Relaxed structures: ZrNbMn4

Films of ZrNbMn4 with (10-10) faces were cut to different thicknesses. Each has the bulk's composition, and bare surfaces. The in-plane lattice was held at the bulk's, and all atoms relaxed.

The (10-10) surface of ZrNbMn4 (P-3m1), 4.2 Å film, spin-polarized, relaxed in r2SCAN:
12
Lattice="5.1824 0 0 0 8.0648 0 0 0 15.8357" pbc="T T F"
Mn 2.591 2.038 6.242
Zr 0 0.47 6.498
Nb 0 3.511 6.832
Mn 1.258 6.09 7.251
Mn 3.925 6.09 7.251
Mn 2.591 0 7.918
Mn 2.591 4.032 7.918
Mn 1.258 1.975 8.584
Mn 3.925 1.975 8.584
Nb 0 4.554 9.004
Zr 0 7.594 9.337
Mn 2.591 6.027 9.593

The (10-10) surface of ZrNbMn4 (P-3m1), 4.2 Å film, spin-polarized, relaxed in PBEsol:
12
Lattice="4.7995 0 0 0 7.9514 0 0 0 15.8357" pbc="T T F"
Mn 2.4 2.208 6.408
Zr 0 0.55 6.48
Nb 0 3.8 6.676
Mn 1.163 6.065 7.377
Mn 3.637 6.065 7.377
Mn 2.4 0 7.918
Mn 2.4 3.976 7.918
Mn 1.163 1.886 8.458
Mn 3.637 1.886 8.458
Nb 0 4.152 9.16
Mn 2.4 5.743 9.428
Zr 0 7.402 9.356

The (10-10) surface of ZrNbMn4 (P-3m1), 8.3 Å film, spin-polarized, relaxed in r2SCAN (doubtful):
24
Lattice="5.1824 0 0 0 8.0648 0 0 0 19.9929" pbc="T T F"
Mn 2.591 2.136 6.291
Zr 0 0.559 6.405
Nb 0 3.469 6.826
Mn 1.256 6.004 6.82
Mn 3.926 6.004 6.82
Mn 2.591 8.054 7.871
Mn 2.591 4.073 7.995
Mn 1.311 2.017 8.613
Mn 3.872 2.017 8.613
Mn 2.591 6.026 9.217
Zr 0 7.526 9.22
Nb 0 4.529 9.323
Nb 2.591 3.536 10.67
Zr 2.591 0.539 10.772
Mn 0 2.039 10.776
Mn 1.28 6.048 11.379
Mn 3.902 6.048 11.379
Mn 0 3.992 11.998
Mn 0 0.011 12.122
Mn 1.335 2.061 13.173
Mn 3.847 2.061 13.173
Nb 2.591 4.596 13.167
Zr 2.591 7.506 13.588
Mn 0 5.929 13.702

The (10-10) surface of ZrNbMn4 (P-3m1), 8.3 Å film, spin-polarized, relaxed in PBEsol (doubtful):
24
Lattice="4.7995 0 0 0 7.9514 0 0 0 19.9929" pbc="T T F"
Mn 2.4 2.087 6.403
Zr 0 0.463 6.458
Nb 0 3.531 6.744
Mn 1.17 5.935 7.294
Mn 3.629 5.935 7.294
Mn 2.4 7.945 7.798
Mn 2.4 4.014 7.862
Mn 1.201 2.002 8.574
Mn 3.599 2.002 8.574
Zr 0 7.46 9.295
Nb 0 4.479 9.36
Mn 2.4 5.894 9.43
Mn 0 2.058 10.562
Nb 2.4 3.472 10.633
Zr 2.4 0.491 10.698
Mn 1.199 5.949 11.419
Mn 3.6 5.949 11.419
Mn 0 3.937 12.131
Mn 0 0.007 12.195
Mn 1.229 2.016 12.699
Mn 3.57 2.016 12.699
Nb 2.4 4.42 13.248
Zr 2.4 7.488 13.535
Mn 0 5.865 13.59

The (10-10) surface of ZrNbMn4 (P-3m1), 12.5 Å film, spin-polarized, relaxed in r2SCAN:
36
Lattice="5.1824 0 0 0 8.0648 0 0 0 24.15" pbc="T T F"
Mn 2.591 2.124 5.897
Zr 0 0.524 6.1
Nb 0 3.443 6.44
Mn 1.253 5.978 6.779
Mn 3.929 5.978 6.779
Mn 2.591 0.004 7.481
Mn 2.591 4.015 7.707
Mn 1.262 2.006 8.287
Mn 3.921 2.006 8.287
Zr 0 7.554 9.044
Mn 2.591 6.059 9.087
Nb 0 4.476 9.166
Mn 0 2.066 10.545
Zr 2.591 0.522 10.558
Nb 2.591 3.558 10.591
Mn 1.314 6.012 11.316
Mn 3.869 6.012 11.316
Mn 0 0 12.075
Mn 0 4.032 12.075
Mn 1.314 2.052 12.834
Mn 3.869 2.052 12.834
Nb 2.591 4.507 13.559
Mn 0 5.998 13.605
Zr 2.591 7.542 13.592
Nb 0 3.589 14.984
Zr 0 0.511 15.106
Mn 2.591 2.006 15.063
Mn 1.262 6.059 15.863
Mn 3.921 6.059 15.863
Mn 2.591 4.05 16.443
Mn 2.591 8.061 16.669
Mn 1.253 2.087 17.371
Mn 3.929 2.087 17.371
Nb 0 4.622 17.71
Zr 0 7.541 18.05
Mn 2.591 5.941 18.253

The (10-10) surface of ZrNbMn4 (P-3m1), 12.5 Å film, spin-polarized, relaxed in PBEsol (doubtful):
36
Lattice="4.7995 0 0 0 7.9514 0 0 0 24.15" pbc="T T F"
Zr 0 0.487 6.449
Mn 2.4 2.091 6.418
Nb 0 3.537 6.752
Mn 1.174 5.938 7.286
Mn 3.626 5.938 7.286
Mn 2.4 0.011 7.792
Mn 2.4 3.993 7.879
Mn 1.194 2.008 8.593
Mn 3.605 2.008 8.593
Zr 0 7.469 9.273
Nb 0 4.469 9.364
Mn 2.4 5.902 9.397
Mn 0 2.041 10.611
Zr 2.4 0.513 10.677
Nb 2.4 3.478 10.695
Mn 1.214 5.925 11.386
Mn 3.586 5.925 11.386
Mn 0 0 12.075
Mn 0 3.976 12.075
Mn 1.214 2.026 12.764
Mn 3.586 2.026 12.764
Nb 2.4 4.473 13.455
Mn 0 5.91 13.539
Zr 2.4 7.439 13.473
Mn 2.4 2.049 14.753
Nb 0 3.482 14.786
Zr 0 0.482 14.877
Mn 1.194 5.943 15.557
Mn 3.605 5.943 15.557
Mn 2.4 3.959 16.271
Mn 2.4 7.941 16.358
Mn 1.174 2.014 16.864
Mn 3.626 2.014 16.864
Nb 0 4.414 17.398
Mn 2.4 5.86 17.732
Zr 0 7.464 17.701
